Relaxed structures from a DFT study of these cases:
- tetrakis(dimethylamido)titanium adsorbed on a full inhibitor layer of (dimethylamino)trimethylsilane (bound by SiMe3(NMe2) → SiC5H14N* + ½ H2; 1.9 per nm²) on bare Ru(0001)
- the reaction Ti(NMe2)4 → Ti(NMe2)3* + NMe2* (Ti(NMe2)4 = tetrakis(dimethylamido)titanium) at a full inhibitor layer of (dimethylamino)trimethylsilane (bound by SiMe3(NMe2) → SiC5H14N* + ½ H2; 1.9 per nm²) on bare Ru(0001)
- the reaction Ti(NMe2)4 → C8H23N4Ti* + H* (by C-H scission; Ti(NMe2)4 = tetrakis(dimethylamido)titanium) at a full inhibitor layer of (dimethylamino)trimethylsilane (bound by SiMe3(NMe2) → SiC5H14N* + ½ H2; 1.9 per nm²) on bare Ru(0001)
- the reaction [C5H14NSi]* + Ti(NMe2)4 → NMe2* + [C5H14NSi]Ti(NMe2)3* (Ti(NMe2)4 = tetrakis(dimethylamido)titanium) at a full inhibitor layer of (dimethylamino)trimethylsilane (bound by SiMe3(NMe2) → SiC5H14N* + ½ H2; 1.9 per nm²) on bare Ru(0001)
- tetrakis(dimethylamido)titanium adsorbed on a full inhibitor layer of (dimethylamino)trimethylsilane (bound by SiMe3(NMe2) → SiC5H14N* + ½ H2; 1.9 per nm²), less one molecule per cell, on bare Ru(0001)
- the reaction Ti(NMe2)4 → C8H23N4Ti* + H* (by C-H scission; Ti(NMe2)4 = tetrakis(dimethylamido)titanium) at a full inhibitor layer of (dimethylamino)trimethylsilane (bound by SiMe3(NMe2) → SiC5H14N* + ½ H2; 1.9 per nm²), less one molecule per cell, on bare Ru(0001)

They can include metastable forms and reference structures, such as a clean host or a free molecule. Learned potentials proposed many of the starting structures, and made any amorphous part.

A slab (C23H66N7Ru100Si3Ti), relaxed in r2SCAN+rVV10 with the first 50 atoms held:
200
Lattice="13.485 0 0 -6.7425 11.6784 0 0 0 30" pbc="T T F"
Ru 0 1.557 6
Ru 2.697 1.557 6
Ru 5.394 1.557 6
Ru 8.091 1.557 6
Ru 10.788 1.557 6
Ru -1.349 3.893 6
Ru 1.348 3.893 6
Ru 4.045 3.893 6
Ru 6.742 3.893 6
Ru 9.439 3.893 6
Ru -2.697 6.229 6
Ru 0 6.229 6
Ru 2.697 6.229 6
Ru 5.394 6.229 6
Ru 8.091 6.229 6
Ru -4.046 8.564 6
Ru -1.349 8.564 6
Ru 1.348 8.564 6
Ru 4.045 8.564 6
Ru 6.742 8.564 6
Ru -5.394 10.9 6
Ru -2.697 10.9 6
Ru 0 10.9 6
Ru 2.697 10.9 6
Ru 5.394 10.9 6
Ru 1.348 0.779 8.126
Ru 4.045 0.779 8.126
Ru 6.742 0.779 8.126
Ru 9.439 0.779 8.126
Ru 12.136 0.779 8.126
Ru 0 3.114 8.126
Ru 2.697 3.114 8.126
Ru 5.394 3.114 8.126
Ru 8.091 3.114 8.126
Ru 10.788 3.114 8.126
Ru -1.349 5.45 8.126
Ru 1.348 5.45 8.126
Ru 4.045 5.45 8.126
Ru 6.742 5.45 8.126
Ru 9.439 5.45 8.126
Ru -2.697 7.786 8.126
Ru 0 7.786 8.126
Ru 2.697 7.786 8.126
Ru 5.394 7.786 8.126
Ru 8.091 7.786 8.126
Ru -4.046 10.121 8.126
Ru -1.349 10.121 8.126
Ru 1.348 10.121 8.126
Ru 4.045 10.121 8.126
Ru 6.742 10.121 8.126
Ru 0.003 1.568 10.248
Ru 10.784 1.553 10.249
Ru 4.051 3.902 10.249
Ru 9.443 3.892 10.249
Ru 0.004 6.221 10.249
Ru 8.079 6.227 10.249
Ru 4.036 8.566 10.246
Ru 6.738 8.56 10.25
Ru 2.694 1.564 10.251
Ru 5.397 1.564 10.254
Ru 8.089 1.561 10.25
Ru -1.336 3.891 10.254
Ru 1.343 3.888 10.262
Ru 6.739 3.904 10.256
Ru -2.693 6.223 10.255
Ru 2.697 6.227 10.257
Ru 5.4 6.225 10.263
Ru -4.057 8.556 10.252
Ru -1.342 8.562 10.251
Ru 1.346 8.572 10.262
Ru -5.395 10.914 10.252
Ru -2.683 10.894 10.254
Ru 0.01 10.89 10.251
Ru 2.689 10.89 10.256
Ru 5.387 10.899 10.253
Ru 1.341 0.744 12.332
Ru 12.106 0.75 12.274
Ru 4.063 0.797 12.281
Ru 6.735 0.819 12.277
Ru 9.46 0.794 12.288
Ru 2.728 3.131 12.315
Ru 5.4 3.095 12.29
Ru 8.099 3.085 12.289
Ru 10.763 3.121 12.286
Ru 9.48 5.434 12.274
Ru -1.364 5.459 12.289
Ru 1.37 5.473 12.292
Ru 4.018 5.464 12.292
Ru -2.684 7.764 12.284
Ru 0.004 7.751 12.31
Ru 2.704 7.755 12.291
Ru 5.366 7.799 12.31
Ru 8.128 7.794 12.334
Ru -4.045 10.122 12.278
Ru -1.37 10.143 12.336
Ru 4.063 10.129 12.288
Ru 6.72 10.123 12.281
Ru -0.019 3.103 12.393
Ru 6.765 5.443 12.395
Ru 1.349 10.137 12.401
C 1.288 0.331 14.434
H 2.871 3.653 14.398
C 8.558 7.938 14.432
C -1.696 10.412 14.437
H 0.216 7.316 14.516
H 4.885 7.761 14.485
H 11.212 2.985 14.646
H 7.968 3.544 14.649
H 9.181 0.409 14.656
N -0.151 2.99 14.677
N 6.931 5.395 14.68
H -3.948 7.518 14.711
N 1.329 10.28 14.695
H -6.292 11.361 14.731
H -1.829 11.468 14.724
H 7.423 0.625 14.816
H 11.953 1.373 14.781
H 5.605 3.766 14.842
H 9.018 4.976 14.766
H -4.939 8.984 14.778
H -2.591 9.871 14.781
H -4.529 11.518 14.778
H 0.843 4.848 14.936
H -0.924 4.944 14.86
H 4.826 5.354 14.94
H 2.394 8.457 14.918
H 3.398 9.916 14.876
C 8.27 0.001 15.123
C 12.041 2.419 15.101
C 8.064 4.547 15.097
H 3.64 2.294 15.241
C -0.082 4.352 15.241
C 5.71 4.784 15.24
C 2.454 9.498 15.246
Si 1.2 1.947 15.313
C 2.768 2.953 15.256
Si 7.197 7.079 15.33
C 5.578 8.006 15.313
H 5.773 9.081 15.257
Si -0.267 9.685 15.346
C -0.225 7.821 15.396
H -1.243 7.435 15.504
H 2.837 3.598 16.139
H 8.39 0.066 16.214
H 11.928 2.473 16.193
H 8.085 4.427 16.189
H 5.013 7.81 16.23
H -0.141 4.324 16.338
H 5.757 4.723 16.338
H 0.364 7.485 16.257
H 2.464 9.536 16.347
H 2.586 5.964 16.434
C 0.856 1.659 17.147
H 5.328 2.347 17.058
H 4.159 5.958 17.25
C 7.626 6.887 17.158
C -0.337 10.216 17.155
H -0.048 1.071 17.324
H 8.613 6.453 17.326
H -0.459 11.295 17.267
C 3.099 6.173 17.389
H 1.692 1.076 17.548
H 2.992 7.255 17.573
H 7.633 7.888 17.6
H -1.214 9.743 17.607
H 0.795 2.58 17.735
H 6.892 6.296 17.715
H 0.534 9.906 17.74
H 3.753 2.241 17.85
H 0.552 5.569 17.875
C 4.829 2.308 18.039
H 7.126 3.669 18.158
H 5.142 1.373 18.53
N 2.57 5.398 18.486
N 5.142 3.466 18.848
C 1.189 5.729 18.757
H 1.078 6.789 19.038
C 6.559 3.581 19.098
H 6.951 2.696 19.623
H 0.793 5.117 19.569
Ti 3.676 4.38 19.689
H 6.77 4.464 19.702
H 4.013 7.452 19.781
H 3.132 1.343 19.938
H 1.452 1.451 20.481
C 2.482 1.764 20.706
C 4.515 7.131 20.694
H 5.553 7.495 20.659
N 2.601 3.201 20.755
N 4.465 5.696 20.82
H 4.028 7.63 21.546
H 0.715 3.569 21.644
H 2.759 1.305 21.668
C 1.785 3.773 21.805
H 1.915 4.858 21.852
C 5.105 5.221 22.028
H 5.04 4.131 22.098
H 6.171 5.495 22.055
H 2.05 3.361 22.791
H 4.636 5.644 22.93

A slab (C23H66N7Ru100Si3Ti), relaxed in r2SCAN+rVV10 with the first 50 atoms held:
200
Lattice="13.485 0 0 -6.7425 11.6784 0 0 0 30" pbc="T T F"
Ru 0 1.557 6
Ru 2.697 1.557 6
Ru 5.394 1.557 6
Ru 8.091 1.557 6
Ru 10.788 1.557 6
Ru -1.349 3.893 6
Ru 1.348 3.893 6
Ru 4.045 3.893 6
Ru 6.742 3.893 6
Ru 9.439 3.893 6
Ru -2.697 6.229 6
Ru 0 6.229 6
Ru 2.697 6.229 6
Ru 5.394 6.229 6
Ru 8.091 6.229 6
Ru -4.046 8.564 6
Ru -1.349 8.564 6
Ru 1.348 8.564 6
Ru 4.045 8.564 6
Ru 6.742 8.564 6
Ru -5.394 10.9 6
Ru -2.697 10.9 6
Ru 0 10.9 6
Ru 2.697 10.9 6
Ru 5.394 10.9 6
Ru 1.348 0.779 8.126
Ru 4.045 0.779 8.126
Ru 6.742 0.779 8.126
Ru 9.439 0.779 8.126
Ru 12.136 0.779 8.126
Ru 0 3.114 8.126
Ru 2.697 3.114 8.126
Ru 5.394 3.114 8.126
Ru 8.091 3.114 8.126
Ru 10.788 3.114 8.126
Ru -1.349 5.45 8.126
Ru 1.348 5.45 8.126
Ru 4.045 5.45 8.126
Ru 6.742 5.45 8.126
Ru 9.439 5.45 8.126
Ru -2.697 7.786 8.126
Ru 0 7.786 8.126
Ru 2.697 7.786 8.126
Ru 5.394 7.786 8.126
Ru 8.091 7.786 8.126
Ru -4.046 10.121 8.126
Ru -1.349 10.121 8.126
Ru 1.348 10.121 8.126
Ru 4.045 10.121 8.126
Ru 6.742 10.121 8.126
Ru 2.693 1.566 10.24
Ru 5.397 1.57 10.245
Ru 8.095 1.558 10.25
Ru 9.441 3.888 10.249
Ru -2.686 6.22 10.245
Ru 8.078 6.23 10.25
Ru -1.338 8.561 10.239
Ru 4.045 8.566 10.25
Ru 6.734 8.558 10.24
Ru 5.383 10.894 10.245
Ru 0.008 1.568 10.251
Ru 10.783 1.56 10.251
Ru -1.338 3.888 10.255
Ru 1.347 3.885 10.263
Ru 4.046 3.892 10.25
Ru 6.741 3.903 10.254
Ru 0 6.228 10.25
Ru 2.698 6.226 10.258
Ru 5.402 6.232 10.261
Ru -4.058 8.571 10.252
Ru 1.342 8.569 10.261
Ru -5.382 10.908 10.252
Ru -2.697 10.885 10.252
Ru 0.006 10.888 10.251
Ru 2.688 10.895 10.254
Ru 12.127 0.747 12.294
Ru 1.306 0.756 12.339
Ru 4.037 0.771 12.299
Ru 6.722 0.801 12.296
Ru 9.448 0.804 12.292
Ru 2.72 3.12 12.297
Ru 5.361 3.131 12.286
Ru 8.112 3.092 12.292
Ru 10.762 3.108 12.291
Ru 4.027 5.444 12.297
Ru -1.313 5.465 12.288
Ru 1.357 5.471 12.296
Ru 9.475 5.456 12.291
Ru -2.696 7.798 12.3
Ru -0.005 7.761 12.295
Ru 2.715 7.766 12.294
Ru 5.374 7.804 12.296
Ru 8.137 7.759 12.338
Ru -4.045 10.121 12.299
Ru 4.047 10.087 12.287
Ru 6.756 10.113 12.302
Ru -1.348 10.17 12.339
Ru 0.006 3.146 12.413
Ru 6.715 5.44 12.406
Ru 1.377 10.098 12.408
C 0.034 0.218 14.029
C 9.236 6.927 14.026
C -1.169 11.529 14.035
H 12.38 0.444 14.15
H 9.617 5.83 14.143
H 6.345 0.717 14.157
H 4.656 0.308 14.467
H -3.4 7.5 14.46
H 6.844 10.871 14.459
N 6.778 5.439 14.725
N 1.333 10.119 14.735
N -0.004 3.088 14.757
H 6.589 3.339 14.797
H 8.265 3.916 14.808
H -1.725 4.303 14.84
H 3.254 10.982 14.836
H 8.674 0.48 14.877
H 11.419 2.566 14.859
H -1.134 8.03 14.949
H 1.233 8.003 14.925
H 3.041 2.012 14.986
H 1.869 4.065 14.995
H 4.776 4.811 14.956
H 0.461 5.134 14.984
H 4.996 6.564 14.963
H 6.186 8.608 15.002
H 2.864 8.686 14.95
C -1.384 3.338 15.231
C 7.256 4.117 15.188
C 2.249 11.171 15.231
Si 0.604 1.458 15.294
C 0.836 4.163 15.33
C 5.427 5.622 15.305
Si 7.879 6.772 15.291
C 1.831 8.841 15.286
Si -0.377 10.404 15.289
C 2.416 1.506 15.727
C -1.229 8.8 15.719
H 2.763 0.468 15.791
C 6.917 8.302 15.754
H -2.297 9.016 15.833
H 7.635 9.122 15.865
H -1.429 3.364 16.329
H 7.262 4.061 16.283
H 3.063 6.483 16.338
H 2.294 11.175 16.328
H 0.796 4.144 16.431
H 5.46 5.603 16.405
H 1.818 8.858 16.385
H 2.56 1.969 16.707
H 9.404 5.394 16.737
H 6.412 8.159 16.715
H -0.858 8.41 16.672
H 6.847 0.673 16.817
H 12.158 0.877 16.806
C -0.251 1.032 16.918
C 8.681 6.198 16.895
C -0.306 11.344 16.921
H 5.36 2.929 17.075
H 0.177 0.094 17.288
H 9.22 7.042 17.338
H 4.121 8.537 17.335
H -1.33 11.447 17.295
H 2.751 5.113 17.411
C 2.798 6.204 17.37
H 7.95 5.852 17.631
H 1.778 6.581 17.555
H -0.093 1.787 17.693
H 0.268 10.818 17.69
H 3.859 3.393 17.881
C 4.89 3.076 18.059
N 3.736 6.716 18.344
C 3.81 8.158 18.321
H 7.539 3.4 18.354
H 4.849 2.091 18.55
H 2.831 8.614 18.544
N 5.588 4.043 18.876
H 6.676 7.058 19.027
H 4.52 8.521 19.066
C 6.91 3.59 19.239
Ti 4.589 5.528 19.596
H 6.871 2.645 19.804
H 7.417 4.332 19.857
C 6.751 7.205 20.112
H 1.07 4.652 20.323
H 1.79 6.275 20.261
H 6.711 8.289 20.295
H 7.747 6.85 20.419
N 3.166 4.731 20.594
H 2.525 2.726 20.805
C 1.848 5.304 20.754
N 5.687 6.502 20.794
H 4.259 3.005 21.07
C 3.265 3.43 21.219
H 1.597 5.444 21.816
C 5.699 6.684 22.223
H 3.079 3.49 22.302
H 5.595 7.745 22.495
H 4.877 6.131 22.676
H 6.641 6.328 22.666

A slab (C15H42N3Ru100Si3), relaxed in r2SCAN+rVV10 with the first 50 atoms held:
163
Lattice="13.485 0 0 -6.7425 11.6784 0 0 0 25" pbc="T T F"
Ru 0 1.557 6
Ru 2.697 1.557 6
Ru 5.394 1.557 6
Ru 8.091 1.557 6
Ru 10.788 1.557 6
Ru -1.349 3.893 6
Ru 1.348 3.893 6
Ru 4.045 3.893 6
Ru 6.742 3.893 6
Ru 9.439 3.893 6
Ru -2.697 6.229 6
Ru 0 6.229 6
Ru 2.697 6.229 6
Ru 5.394 6.229 6
Ru 8.091 6.229 6
Ru -4.046 8.564 6
Ru -1.349 8.564 6
Ru 1.348 8.564 6
Ru 4.045 8.564 6
Ru 6.742 8.564 6
Ru -5.394 10.9 6
Ru -2.697 10.9 6
Ru 0 10.9 6
Ru 2.697 10.9 6
Ru 5.394 10.9 6
Ru 1.348 0.779 8.126
Ru 4.045 0.779 8.126
Ru 6.742 0.779 8.126
Ru 9.439 0.779 8.126
Ru 12.136 0.779 8.126
Ru 0 3.114 8.126
Ru 2.697 3.114 8.126
Ru 5.394 3.114 8.126
Ru 8.091 3.114 8.126
Ru 10.788 3.114 8.126
Ru -1.349 5.45 8.126
Ru 1.348 5.45 8.126
Ru 4.045 5.45 8.126
Ru 6.742 5.45 8.126
Ru 9.439 5.45 8.126
Ru -2.697 7.786 8.126
Ru 0 7.786 8.126
Ru 2.697 7.786 8.126
Ru 5.394 7.786 8.126
Ru 8.091 7.786 8.126
Ru -4.046 10.121 8.126
Ru -1.349 10.121 8.126
Ru 1.348 10.121 8.126
Ru 4.045 10.121 8.126
Ru 6.742 10.121 8.126
Ru 2.695 1.565 10.239
Ru 5.398 1.569 10.245
Ru 4.046 3.892 10.249
Ru -2.688 6.22 10.246
Ru -0.001 6.228 10.25
Ru -1.339 8.56 10.239
Ru 4.045 8.567 10.249
Ru 6.734 8.56 10.24
Ru 5.384 10.896 10.246
Ru 0.008 1.568 10.251
Ru 8.095 1.558 10.25
Ru 10.783 1.56 10.252
Ru -1.338 3.888 10.254
Ru 1.347 3.885 10.261
Ru 6.742 3.903 10.255
Ru 9.44 3.889 10.25
Ru 2.697 6.226 10.257
Ru 5.402 6.232 10.26
Ru 8.078 6.23 10.252
Ru -4.058 8.57 10.253
Ru 1.342 8.569 10.26
Ru -5.382 10.908 10.252
Ru -2.696 10.885 10.253
Ru 0.006 10.887 10.252
Ru 2.688 10.895 10.254
Ru 12.13 0.75 12.297
Ru 1.306 0.757 12.338
Ru 4.037 0.77 12.297
Ru 6.723 0.798 12.299
Ru 9.448 0.806 12.293
Ru 2.722 3.12 12.294
Ru 5.361 3.129 12.286
Ru 8.112 3.092 12.293
Ru 10.761 3.108 12.293
Ru 4.027 5.442 12.294
Ru -1.317 5.467 12.288
Ru 1.356 5.473 12.294
Ru 9.469 5.456 12.297
Ru -2.695 7.799 12.299
Ru -0.005 7.761 12.295
Ru 2.715 7.767 12.292
Ru 5.373 7.805 12.293
Ru 8.136 7.758 12.338
Ru -4.045 10.12 12.3
Ru 4.05 10.089 12.286
Ru 6.758 10.113 12.3
Ru -1.346 10.169 12.34
Ru 0.008 3.149 12.411
Ru 6.708 5.439 12.407
Ru 1.381 10.093 12.409
C 0.048 0.245 14.039
C 9.2 6.921 14.042
C -1.15 11.511 14.042
H 12.396 0.473 14.157
H 6.36 0.703 14.159
H 9.571 5.823 14.16
H 4.675 0.285 14.476
H -3.435 7.492 14.476
H 6.86 10.901 14.472
N 6.731 5.45 14.749
N 0.016 3.12 14.752
H 6.543 3.353 14.829
H -1.697 4.346 14.84
N 1.359 10.102 14.75
H 3.276 10.975 14.837
H 8.691 0.467 14.865
H 3.058 2.029 14.941
H 11.437 2.612 14.869
H 8.217 3.929 14.857
H 4.729 4.82 14.935
H 0.488 5.167 14.941
H -1.112 8.014 14.942
H 6.141 8.629 14.929
H 2.897 8.673 14.933
H 1.894 4.095 14.95
H 4.94 6.575 14.957
H 1.267 7.989 14.955
C -1.359 3.381 15.234
C 7.205 4.132 15.225
C 2.271 11.165 15.231
Si 0.626 1.494 15.295
C 0.866 4.201 15.299
C 5.37 5.633 15.299
Si 7.826 6.796 15.295
C 1.874 8.827 15.297
Si -0.353 10.386 15.296
C 2.443 1.556 15.712
C 6.853 8.335 15.705
C -1.207 8.781 15.715
H 2.789 0.521 15.812
H -2.275 9.001 15.824
H 7.572 9.155 15.813
H -1.396 3.413 16.331
H 7.199 4.079 16.322
H 2.317 11.182 16.328
H 0.845 4.2 16.4
H 5.382 5.606 16.399
H 1.892 8.85 16.398
H 2.606 2.062 16.669
H 6.327 8.221 16.658
H -0.844 8.385 16.668
H 6.857 0.661 16.811
H 12.187 0.918 16.81
H 9.292 5.433 16.82
C -0.223 1.074 16.923
C 8.611 6.28 16.927
C -0.291 11.331 16.924
H 0.205 0.139 17.298
H 9.195 7.125 17.305
H -1.315 11.432 17.297
H -0.067 1.834 17.694
H 7.872 6.029 17.694
H 0.286 10.815 17.696

A slab (C23H66N7Ru100Si3Ti), relaxed in r2SCAN+rVV10 with the first 50 atoms held:
200
Lattice="13.485 0 0 -6.7425 11.6784 0 0 0 30" pbc="T T F"
Ru 0 1.557 6
Ru 2.697 1.557 6
Ru 5.394 1.557 6
Ru 8.091 1.557 6
Ru 10.788 1.557 6
Ru -1.349 3.893 6
Ru 1.348 3.893 6
Ru 4.045 3.893 6
Ru 6.742 3.893 6
Ru 9.439 3.893 6
Ru -2.697 6.229 6
Ru 0 6.229 6
Ru 2.697 6.229 6
Ru 5.394 6.229 6
Ru 8.091 6.229 6
Ru -4.046 8.564 6
Ru -1.349 8.564 6
Ru 1.348 8.564 6
Ru 4.045 8.564 6
Ru 6.742 8.564 6
Ru -5.394 10.9 6
Ru -2.697 10.9 6
Ru 0 10.9 6
Ru 2.697 10.9 6
Ru 5.394 10.9 6
Ru 1.348 0.779 8.126
Ru 4.045 0.779 8.126
Ru 6.742 0.779 8.126
Ru 9.439 0.779 8.126
Ru 12.136 0.779 8.126
Ru 0 3.114 8.126
Ru 2.697 3.114 8.126
Ru 5.394 3.114 8.126
Ru 8.091 3.114 8.126
Ru 10.788 3.114 8.126
Ru -1.349 5.45 8.126
Ru 1.348 5.45 8.126
Ru 4.045 5.45 8.126
Ru 6.742 5.45 8.126
Ru 9.439 5.45 8.126
Ru -2.697 7.786 8.126
Ru 0 7.786 8.126
Ru 2.697 7.786 8.126
Ru 5.394 7.786 8.126
Ru 8.091 7.786 8.126
Ru -4.046 10.121 8.126
Ru -1.349 10.121 8.126
Ru 1.348 10.121 8.126
Ru 4.045 10.121 8.126
Ru 6.742 10.121 8.126
Ru 2.689 1.576 10.248
Ru 5.398 1.565 10.243
Ru 8.096 1.555 10.248
Ru 10.791 1.563 10.245
Ru -1.35 3.896 10.243
Ru 4.043 3.897 10.222
Ru 6.739 3.892 10.239
Ru 8.073 6.231 10.249
Ru -1.354 8.566 10.237
Ru 4.045 8.56 10.238
Ru 6.742 8.578 10.237
Ru 2.7 10.893 10.24
Ru 5.396 10.904 10.243
Ru 0.001 1.57 10.258
Ru 1.342 3.897 10.259
Ru 9.437 3.897 10.258
Ru -2.695 6.228 10.255
Ru 0.005 6.228 10.259
Ru 2.7 6.224 10.256
Ru 5.404 6.227 10.252
Ru -4.063 8.575 10.267
Ru 1.348 8.569 10.254
Ru -5.387 10.895 10.276
Ru -2.702 10.871 10.269
Ru 0.014 10.879 10.258
Ru 1.377 0.81 12.313
Ru 4.042 0.786 12.259
Ru 6.74 0.769 12.301
Ru 9.478 0.799 12.276
Ru 12.126 0.754 12.274
Ru 5.367 3.094 12.259
Ru 8.1 3.08 12.289
Ru 10.754 3.108 12.274
Ru 4.029 5.447 12.274
Ru -1.348 5.488 12.285
Ru 1.363 5.483 12.298
Ru 9.445 5.474 12.31
Ru -2.652 7.814 12.283
Ru 0.002 7.77 12.299
Ru 2.725 7.758 12.28
Ru 5.377 7.78 12.294
Ru 4.105 10.105 12.265
Ru 6.696 10.14 12.317
Ru 2.675 3.102 12.359
Ru -0.079 3.159 12.378
Ru 6.704 5.379 12.381
Ru 8.103 7.697 12.375
Ru 1.452 10.105 12.39
Ru -1.294 10.161 12.358
Ru -4.014 10.119 12.497
H 8.047 9.284 13.266
H 6.625 0.499 14.214
C 8.843 6.857 14.227
C -0.836 11.279 14.161
H 1.62 1.231 14.277
C 2.266 2.167 14.258
H 9.413 5.865 14.263
H 7.217 2.938 14.45
H 5.005 0.003 14.634
N 6.695 4.979 14.645
H 0.078 7.688 14.567
H 6.99 10.484 14.64
H 3.203 1.837 14.729
H 11.346 2.079 14.705
N -0.391 3.252 14.693
H 5.019 3.698 14.734
H 4.631 5.424 14.736
H 1.814 5.685 14.667
H -3.936 7.571 14.67
H 5.827 8.402 14.699
N 1.788 10.196 14.688
C -3.773 10.293 14.75
H 3.448 11.495 14.68
H 8.627 0.645 14.811
H -0.641 1.145 14.801
H 8.59 4.014 14.83
H -2.19 4.348 14.765
H -0.724 5.352 14.754
H 2.254 8.125 14.839
H 3.646 9.217 14.833
H -3.581 11.372 14.792
H -2.844 9.748 14.946
C 7.534 3.826 15.029
C -1.134 2.058 15.145
C -1.164 4.427 15.142
C 5.336 4.679 15.116
C 2.448 11.442 15.132
C 2.622 9.09 15.198
Si 7.381 6.51 15.33
H -1.434 8.147 15.349
Si 0.089 10.108 15.275
Si 1.287 3.292 15.362
C -0.355 8.302 15.375
C 1.825 5.065 15.574
C 6.002 7.743 15.556
C -5.997 10.648 15.623
H 0.909 0.053 15.701
N -4.762 9.916 15.721
H 5.065 7.236 15.796
H 2.851 5.075 15.952
H 7.408 3.582 16.093
H 12.255 2.027 16.239
H -1.201 4.488 16.241
H 5.289 4.653 16.217
H 2.557 11.464 16.225
H 1.196 5.547 16.329
H 0.028 7.895 16.318
H 2.646 9.084 16.299
H 4.247 0.439 16.382
H 6.263 8.367 16.415
H 6.779 10.349 16.393
H -3.078 6.939 16.559
C 7.839 6.067 17.1
C 0.102 10.696 17.061
H 7.044 0.086 17.16
C 1.148 2.712 17.158
H 8.626 5.319 17.191
H 1.148 1.628 17.289
H 3.531 1.76 17.312
C 4.058 0.801 17.393
H -1.519 6.864 17.396
C -2.588 7.087 17.522
Ti -4.072 9.789 17.547
H -0.868 10.488 17.52
H 0.237 3.109 17.617
H 6.955 5.701 17.634
H 8.168 6.97 17.618
H 0.855 10.152 17.639
H 1.983 3.116 17.735
H 5.032 1.006 17.859
N -2.789 8.427 18.023
H -2.99 6.339 18.224
N -3.436 11.512 18.162
H -6.374 11.3 18.351
H 5.957 10.002 18.718
N 8.005 9.447 18.804
C 6.944 10.42 18.975
H -0.947 8.491 19.06
C -2.025 8.618 19.242
C 3.177 0.278 19.535
H 2.653 1.245 19.595
H 8.723 7.682 19.677
H -2.179 9.616 19.654
H 6.963 7.871 19.751
C 7.921 8.409 19.806
H 4.165 0.42 20.001
H -2.311 7.882 20.01
H 6.891 10.763 20.019
H -4.119 11.231 20.131
H 7.997 8.829 20.822
